Relaxed point defects in AsTeSe (C2/m)

Each is one defect in a periodic cell, named by the atoms that it adds and removes. Nearby atoms may have rearranged, and its site needn't be the most stable one. Unless it was free, the lattice is the bulk crystal's, which may come from another functional.

One Se vacancy (As16Se15Te16), loosely relaxed in r2SCAN+rVV10:
47
Lattice="2.6214 7.9861 -7.5369 -2.6214 7.9861 7.5369 8.4437 0 8.0972" pbc="T T T"
As 3.286 8.228 -4.669
Se 2.537 10.038 -2.975
Se 2.78 6.051 -2.937
As 4.837 9.582 -2.91
As 5.017 5.797 -2.176
Te 4.309 7.876 -0.478
Te 4.458 11.759 -0.499
Te 4.396 3.919 -0.395
Te 1.18 6.031 0.699
Te 1.133 10.02 0.717
Te 1.199 2.079 0.751
Te 1.32 14.008 0.775
Te 6.64 8.071 1.002
As 0.453 4.124 2.569
As 0.537 12.081 2.632
As 0.462 8.049 2.675
As 6.002 5.973 2.94
As 5.942 9.986 2.95
Se 2.757 3.885 3.166
Se 2.777 7.98 3.223
Se 2.83 11.901 3.237
Se 8.31 6.003 3.53
Se 8.261 9.92 3.49
Se 0.109 5.977 4.6
Se 0.116 9.984 4.601
Se 5.656 4.034 4.867
Se 5.593 8.054 4.861
Se 5.633 12.095 4.9
As 2.435 9.83 5.063
As 2.386 5.784 5.256
As 7.913 8.109 5.376
As 7.961 4.09 5.47
As 7.938 12.09 5.49
Te 1.767 7.881 7.161
Te 7.282 1.964 7.386
Te 7.232 5.966 7.404
Te 7.22 10.005 7.389
Te 7.365 14.01 7.463
Te 4.147 8.027 8.537
Te 4.104 4.042 8.555
Te 4.151 12.077 8.55
As 3.418 5.972 10.463
As 3.431 9.953 10.499
Se 5.723 5.949 11.057
Se 5.738 9.977 11.052
Se 3.033 8.068 12.396
As 5.352 8.081 12.971

One Se vacancy (As16Se15Te16, charge +1, atomic moments summing to 0.6 μB), loosely relaxed in HSE06:
47
Lattice="2.6214 7.9861 -7.5369 -2.6214 7.9861 7.5369 8.4437 0 8.0972" pbc="T T T"
As 3.644 7.938 -4.506
Se 2.779 6.124 -3.015
Se 2.778 9.745 -3.048
As 5.04 10.158 -2.473
As 4.96 5.957 -2.064
Te 4.369 3.869 -0.479
Te 4.373 11.81 -0.468
Te 4.352 7.838 -0.306
Te 1.107 1.884 0.687
Te 1.154 5.885 0.679
Te 1.123 9.875 0.689
Te 1.242 13.82 0.655
Te 6.701 8.021 1.065
As 0.512 3.891 2.397
As 0.528 11.903 2.401
As 0.391 7.92 2.85
As 6.004 2.271 2.969
As 5.992 6.285 2.997
As 5.984 10.279 2.989
Se 2.771 3.804 3.169
Se 2.778 11.788 3.18
Se 2.733 7.861 3.262
Se 8.278 5.918 3.512
Se 8.274 9.923 3.521
Se 0.115 5.995 4.608
Se 0.102 9.86 4.575
Se 5.648 3.946 4.879
Se 5.62 7.971 4.898
Se 5.643 11.981 4.884
As 2.424 10.034 4.963
As 2.407 6.117 5.188
As 7.944 4.21 5.424
As 7.922 8.219 5.403
As 7.943 12.178 5.453
Te 1.792 7.828 7.182
Te 7.227 1.988 7.333
Te 7.24 5.94 7.394
Te 7.223 9.977 7.36
Te 7.315 13.973 7.396
Te 4.071 3.996 8.529
Te 4.076 12.062 8.546
Te 4.133 8.014 8.569
As 3.42 6.289 10.519
Se 5.697 5.887 11.037
Se 5.677 9.958 11.028
Se 3.039 7.962 12.402
As 5.334 8.23 12.931

One Se vacancy (As16Se15Te16), relaxed in HSE06:
47
Lattice="2.6214 7.9861 -7.5369 -2.6214 7.9861 7.5369 8.4437 0 8.0972" pbc="T T T"
As 3.25 8.522 -4.833
As 4.825 9.692 -3.237
Se 2.536 10.103 -3.041
Se 2.858 6.015 -2.924
As 5.031 5.858 -1.991
Te 4.411 3.866 -0.38
Te 4.294 7.842 -0.382
Te 4.46 11.844 -0.43
Te 1.111 2.186 0.672
Te 1.216 6.077 0.679
Te 1.108 10.056 0.675
Te 1.297 14.013 0.713
Te 6.628 7.959 1.064
As 0.449 4.371 2.639
As 0.494 8.281 2.576
As 0.573 12.32 2.711
As 5.999 5.816 2.941
As 5.908 9.796 2.982
Se 2.732 3.834 3.09
Se 2.786 8.049 3.159
Se 2.848 11.868 3.208
Se 8.293 5.881 3.544
Se 8.223 9.839 3.493
Se 0.145 9.976 4.537
Se 0.179 5.936 4.625
Se 5.666 4 4.881
Se 5.621 8.011 4.868
As 2.479 9.918 4.89
Se 5.662 12.043 4.912
As 7.921 8.207 5.422
As 7.953 4.203 5.453
As 2.411 5.861 5.458
As 7.959 12.19 5.491
Te 1.768 7.904 7.126
Te 7.22 1.916 7.377
Te 7.271 5.929 7.428
Te 7.21 9.935 7.381
Te 7.356 13.931 7.468
Te 4.111 3.954 8.587
Te 4.094 7.929 8.583
Te 4.114 11.981 8.581
As 3.411 5.765 10.487
As 3.402 9.781 10.565
Se 5.704 5.876 11.104
Se 5.705 9.862 11.08
Se 3.078 8.022 12.434
As 5.374 8.161 13.008

One Se vacancy (As16Se15Te16, charge +2), loosely relaxed in HSE06:
47
Lattice="2.6214 7.9861 -7.5369 -2.6214 7.9861 7.5369 8.4437 0 8.0972" pbc="T T T"
As 3.85 7.992 -4.435
Se 2.773 6.233 -3.091
Se 2.876 9.746 -3.007
As 4.943 5.973 -2.057
Te 4.321 3.833 -0.513
Te 4.379 11.829 -0.446
Te 4.364 7.814 -0.275
Te 1.179 5.768 0.607
Te 1.131 9.859 0.664
Te 1.26 13.829 0.655
Te 0.9 1.679 0.813
Te 6.681 8.018 1.107
As 0.552 11.887 2.342
As 0.513 3.923 2.479
As 0.412 7.937 2.828
As 5.979 2.266 2.954
As 5.978 6.307 3.034
As 5.982 10.314 3.002
Se 2.803 3.816 3.148
Se 2.752 7.853 3.243
Se 2.781 11.788 3.17
Se 8.28 5.884 3.476
Se 8.277 9.938 3.53
Se 0.103 9.8 4.548
Se 0.14 5.944 4.552
Se 5.679 3.882 4.904
Se 5.64 7.941 4.92
Se 5.637 11.985 4.906
As 2.43 10.047 4.968
As 2.505 2.251 5.083
As 2.425 6.17 5.146
As 7.976 4.279 5.371
As 7.935 8.285 5.41
As 7.934 12.244 5.454
Te 1.784 7.859 7.144
Te 7.149 1.988 7.359
Te 7.255 5.936 7.372
Te 7.211 9.983 7.364
Te 7.298 13.969 7.437
Te 4.074 3.992 8.538
Te 4.03 12.036 8.52
Te 4.107 7.997 8.557
As 3.385 6.307 10.53
Se 5.67 5.915 11.045
Se 5.653 9.913 11.015
Se 2.989 7.943 12.399
As 5.281 8.246 12.93

One Se vacancy (As16Se15Te16, charge -2), relaxed in HSE06:
47
Lattice="2.6214 7.9861 -7.5369 -2.6214 7.9861 7.5369 8.4437 0 8.0972" pbc="T T T"
As 3.144 8 -4.416
Se 2.677 6.127 -2.864
Se 2.649 9.931 -2.896
As 4.915 10.196 -2.338
As 4.869 5.956 -1.983
Te 4.263 7.957 -0.341
Te 4.386 11.843 -0.311
Te 4.344 4.045 -0.234
Te 1.122 5.956 0.721
Te 1.091 9.974 0.729
Te 1.233 1.98 0.756
Te 1.204 13.941 0.802
Te 6.645 8.071 0.958
As 0.524 3.935 2.385
As 0.525 11.942 2.423
As 6.1 6.106 2.685
As 6.056 10.191 2.96
Se 2.731 3.934 3.286
Se 8.379 6.076 3.334
Se 2.748 11.77 3.271
As -0.128 7.991 3.359
Se 8.385 9.86 3.363
Se 2.791 7.995 3.46
Se 5.769 7.996 4.737
Se 0.075 6.065 4.817
Se 0.046 9.917 4.82
Se 5.716 12 4.818
Se 5.701 3.818 4.86
As 8.121 7.953 4.977
As 2.445 9.922 4.986
As 2.455 6.256 5.186
As 7.933 3.918 5.698
As 7.909 11.934 5.725
Te 1.725 7.898 7.183
Te 7.439 1.892 7.334
Te 7.292 9.896 7.313
Te 7.264 5.892 7.374
Te 7.307 13.836 7.507
Te 4.204 3.917 8.44
Te 4.234 12.151 8.37
Te 4.103 8.019 8.451
As 3.361 6.322 10.374
As 3.33 10.001 10.617
Se 5.719 6.068 10.8
Se 5.736 9.89 10.846
Se 2.859 8.06 12.055
As 5.858 7.97 12.302

One Se vacancy (As20Se19Te20), relaxed in r2SCAN+D4:
59
Lattice="11.1561 0 0.5152 -5.578 -9.9931 -0.2576 16.5055 0 -14.599" pbc="T T T"
Te 12.371 -7.866 -14.231
Te 17.83 -9.891 -13.975
Te 17.909 -5.935 -14.014
Te 17.798 -1.991 -14.023
Te 23.371 -3.894 -13.72
As 11.623 -6.185 -12.237
As 17.126 -4.219 -12.078
As 17.188 -8.107 -12.021
As 17.287 -0.354 -11.939
As 22.63 -2.132 -11.796
Se 13.892 -5.84 -11.663
Se 13.769 -1.91 -11.73
Se 19.487 -7.983 -11.473
Se 19.4 -3.711 -11.541
Se 11.217 -7.872 -10.294
Se 11.123 -3.817 -10.326
As 18.852 -1.566 -10.318
As 7.869 -9.874 -10.105
Se 16.707 -9.78 -10.078
Se 16.794 -5.8 -10.061
Se 16.542 -1.906 -10.136
As 7.88 -5.81 -9.765
As 13.445 -3.829 -9.847
As 13.409 -7.772 -9.401
Te 7.263 -7.864 -8.075
Te 7.279 -3.854 -8.006
Te 12.791 -1.861 -7.787
Te 12.751 -9.776 -7.72
Te 12.808 -5.775 -7.73
Te 4.014 -9.879 -6.947
Te 9.638 -7.857 -6.676
Te 9.639 -3.89 -6.629
Te 15.24 -5.86 -6.428
Te 15.174 -1.862 -6.414
As 3.397 -7.888 -5.018
As 8.963 -5.829 -4.76
As 8.92 -9.851 -4.674
As 8.934 -1.866 -4.687
Se 0.065 -9.803 -4.61
As 14.531 -3.856 -4.476
Se 5.688 -7.821 -4.408
Se 5.673 -3.787 -4.398
Se 11.243 -5.844 -4.081
Se 11.238 -1.823 -4.131
Se 2.96 -9.871 -3.067
Se 2.936 -1.903 -3.074
Se 2.969 -5.91 -3.049
Se 8.492 -7.935 -2.761
Se 8.523 -3.897 -2.786
As -0.381 -8.08 -2.663
As 5.227 -2.085 -2.46
As 5.256 -6.08 -2.446
As 10.813 -4.06 -2.178
As 10.829 -0.058 -2.198
Te -1.068 -9.897 -0.705
Te -1.026 -5.843 -0.714
Te 4.624 -7.871 -0.461
Te 4.521 -3.907 -0.535
Te 10.071 -1.833 -0.26

Sb in place of one Te atom (As16SbSe16Te15, charge +1), relaxed in r2SCAN+rVV10:
48
Lattice="2.6216 7.9861 -7.5368 -2.6216 7.9861 7.5368 8.4434 0 8.0975" pbc="T T T"
As 3.126 8.13 -4.966
Se 5.45 8.018 -4.461
Se 2.756 6.186 -2.927
Se 2.885 10.015 -2.949
As 5.022 6.491 -2.247
Te 4.362 4.26 -0.411
Te 4.448 11.459 -0.366
Sb 4.163 8.294 -0.273
Te 1.139 2.131 0.637
Te 1.136 6.164 0.729
Te 1.205 14.063 0.68
Te 1.058 10.14 0.784
Te 6.637 7.944 0.931
As 0.502 4.254 2.593
As 0.431 8.254 2.724
As 0.482 12.244 2.72
As 6.103 9.719 2.939
Se 2.853 4.028 3.044
As 6.037 5.737 3.039
As 6.014 13.727 2.982
Se 2.807 11.993 3.202
Se 2.779 8.039 3.27
Se 8.341 5.872 3.553
Se 8.385 9.795 3.599
Se 0.134 6.018 4.623
Se 0.106 10.148 4.612
As 2.62 2.241 4.731
Se 5.626 3.966 4.894
Se 5.639 7.912 4.893
Se 5.633 11.93 4.906
As 2.405 6.393 5.132
As 2.406 10.398 5.154
As 7.94 3.795 5.466
As 7.947 7.806 5.47
As 7.94 11.796 5.464
Te 1.698 8.036 7.14
Te 7.212 1.816 7.35
Te 7.232 5.778 7.417
Te 7.176 9.796 7.408
Te 7.253 13.832 7.395
Te 4.162 3.86 8.546
Te 4.095 7.853 8.517
Te 4.093 11.892 8.531
As 3.434 9.731 10.415
Se 5.715 9.862 11.037
Se 5.71 5.794 11.067
Se 3.019 7.874 12.377
As 5.316 7.8 12.988

Sb in place of one Te atom (As32SbSe32Te31, charge -1), relaxed in r2SCAN+rVV10:
96
Lattice="8.4434 -7.9861 8.0975 8.4434 7.9861 8.0975 -5.2433 0 15.0736" pbc="T T T"
As 0.548 -0.017 2.671
Se 2.837 -0.011 3.279
As 2.377 -1.861 5.356
As 2.369 1.884 5.377
Sb 1.577 -0.002 7.184
Te 7.271 -5.989 7.434
Te 7.225 -1.977 7.379
Te 7.232 1.967 7.382
Te 7.269 5.97 7.428
Te 4.12 -3.992 8.5
Te 4.079 0.002 8.483
Te 4.122 4 8.501
As -2.099 -0.017 10.179
As 3.452 -1.999 10.428
As 3.451 1.954 10.424
As 8.961 -0.017 10.714
As 8.992 -4.021 10.782
Se 0.198 -0.011 10.774
As 8.986 3.994 10.775
Se 5.733 -6.004 11.06
Se 5.745 -2.022 11.057
Se 5.74 1.999 11.064
Se 5.735 5.977 11.061
Se 11.298 -3.852 11.265
Se 11.254 -0.012 11.336
Se 11.296 3.834 11.26
Se 2.995 -3.993 12.404
Se 3.004 0.012 12.388
Se 2.997 4.02 12.408
Se 8.557 -5.955 12.7
As -0.234 -1.986 12.731
Se 8.543 -1.985 12.689
As -0.236 2.028 12.729
Se 8.541 2.014 12.689
Se 8.56 5.973 12.695
As 5.295 -3.974 12.988
As 5.299 0.015 12.995
As 5.297 4.005 12.991
As 10.863 -2.013 13.21
As 10.858 2.038 13.218
Te -0.914 -0.004 14.683
Te 4.611 -5.996 14.952
Te 4.617 -2 14.954
Te 4.616 1.986 14.952
Te 4.612 5.984 14.956
Te 10.148 -0.011 15.248
Te 10.163 4.004 15.242
Te 10.16 -4.012 15.252
Te 1.481 -3.995 16.032
Te 1.488 0.005 16.035
Te 1.479 4.004 16.029
Te 7.005 -5.973 16.323
Te 7.018 -1.989 16.316
Te 7.018 2.001 16.314
Te 7.009 5.993 16.321
Te 12.549 0.004 16.589
As 0.798 -2.021 17.993
As 0.802 1.981 17.995
As 6.331 -4.001 18.279
As 6.339 -0.015 18.271
As 6.333 3.969 18.274
As 11.879 1.97 18.548
Se 3.115 -6.01 18.591
Se 3.104 -2.026 18.567
As 11.881 -2.013 18.551
Se 3.109 1.995 18.565
Se 3.116 5.981 18.589
Se 8.631 -4.007 18.876
Se 8.636 -0.012 18.875
Se 8.631 3.986 18.875
Se 0.379 -3.973 19.934
Se 0.384 0.01 19.909
Se 0.383 3.993 19.933
Se 5.907 -5.973 20.232
Se 5.898 -1.977 20.219
Se 5.9 2.006 20.218
Se 5.91 6.001 20.229
As 2.68 -3.968 20.534
As 2.682 0.013 20.525
Se 11.45 0.01 20.493
As 2.685 3.996 20.532
As 8.197 -1.97 20.823
As 8.199 2.007 20.822
As 13.749 0.013 21.101
Te 7.52 -3.997 22.772
Te 7.516 -0.003 22.778
Te 7.523 3.987 22.77
Te 4.363 -2.01 23.836
Te 4.368 2.028 23.842
Te 4.421 -6 23.882
Te 4.42 6.014 23.876
Te 9.92 0.004 24.128
As 9.259 -2.02 26.096
As 9.258 1.974 26.095
Se 8.827 0.012 28.053
As 11.127 0.016 28.637

Sb in place of one Te atom (As32SbSe32Te31, atomic moments summing to 0.7 μB), relaxed in r2SCAN+rVV10:
96
Lattice="8.4434 -7.9861 8.0975 8.4434 7.9861 8.0975 -5.2433 0 15.0736" pbc="T T T"
As 0.559 -0.002 2.655
Se 2.839 -0.021 3.281
As 2.35 -1.896 5.361
As 2.35 1.869 5.383
Sb 1.568 -0.018 7.196
Te 7.263 -5.989 7.442
Te 7.22 -1.976 7.389
Te 7.23 1.967 7.392
Te 7.261 5.973 7.436
Te 4.121 -3.991 8.492
Te 4.072 0.006 8.479
Te 4.121 4.005 8.493
As -2.088 -0.014 10.164
As 3.452 -1.99 10.423
As 3.45 1.97 10.425
As 8.968 -0.012 10.7
As 8.994 -4.017 10.775
Se 0.206 -0.006 10.769
As 8.993 4.005 10.776
Se 5.738 -6.006 11.06
Se 5.744 -2.023 11.058
Se 5.74 1.997 11.063
Se 5.736 5.979 11.06
Se 11.3 -3.852 11.266
Se 11.26 -0.013 11.333
Se 11.298 3.837 11.266
Se 2.994 -3.995 12.407
Se 3 0.013 12.385
Se 2.991 4.019 12.407
Se 8.548 -5.948 12.694
As -0.243 -1.989 12.727
Se 8.542 -1.982 12.673
As -0.244 2.02 12.728
Se 8.534 2.002 12.679
Se 8.541 5.957 12.694
As 5.293 -3.97 12.987
As 5.293 0.02 12.992
As 5.29 4.003 12.993
As 10.859 -2.027 13.202
As 10.845 2.009 13.226
Te -0.919 -0.005 14.685
Te 4.616 -5.996 14.959
Te 4.614 -2.002 14.957
Te 4.613 1.988 14.959
Te 4.614 5.989 14.96
Te 10.155 -4.024 15.253
Te 10.139 -0.017 15.251
Te 10.153 3.994 15.254
Te 1.485 -3.991 16.023
Te 1.492 0.009 16.023
Te 1.483 4.016 16.023
Te 7.022 -5.98 16.306
Te 7.027 -1.987 16.3
Te 7.027 2.004 16.302
Te 7.018 5.992 16.311
Te 12.544 0.008 16.585
As 0.803 -2.011 17.985
As 0.805 1.983 17.993
As 6.346 -3.994 18.27
As 6.351 -0.013 18.261
As 6.346 3.967 18.273
Se 3.114 -6.001 18.593
Se 3.106 -2.016 18.571
As 11.882 -2.002 18.558
Se 3.11 1.999 18.567
As 11.885 1.982 18.553
Se 3.116 5.99 18.592
Se 8.641 -3.998 18.879
Se 8.643 -0.01 18.878
Se 8.642 3.985 18.876
Se 0.371 -3.966 19.933
Se 0.379 0.021 19.905
Se 0.38 3.997 19.927
Se 5.904 -5.967 20.221
Se 5.896 -1.981 20.206
Se 5.898 2.009 20.211
Se 5.905 6.004 20.219
As 2.671 -3.983 20.534
As 2.675 0 20.521
Se 11.448 0.009 20.495
As 2.679 3.99 20.54
As 8.19 -1.981 20.824
As 8.192 2.002 20.827
As 13.747 0.016 21.103
Te 7.515 -3.996 22.779
Te 7.499 -0.002 22.786
Te 7.52 3.992 22.776
Te 4.372 -2.01 23.818
Te 4.381 2.03 23.826
Te 4.425 -6.003 23.872
Te 4.421 6.014 23.869
Te 9.916 0.013 24.118
As 9.262 -2.016 26.094
As 9.259 1.983 26.093
Se 8.821 0.019 28.051
As 11.119 0.005 28.638
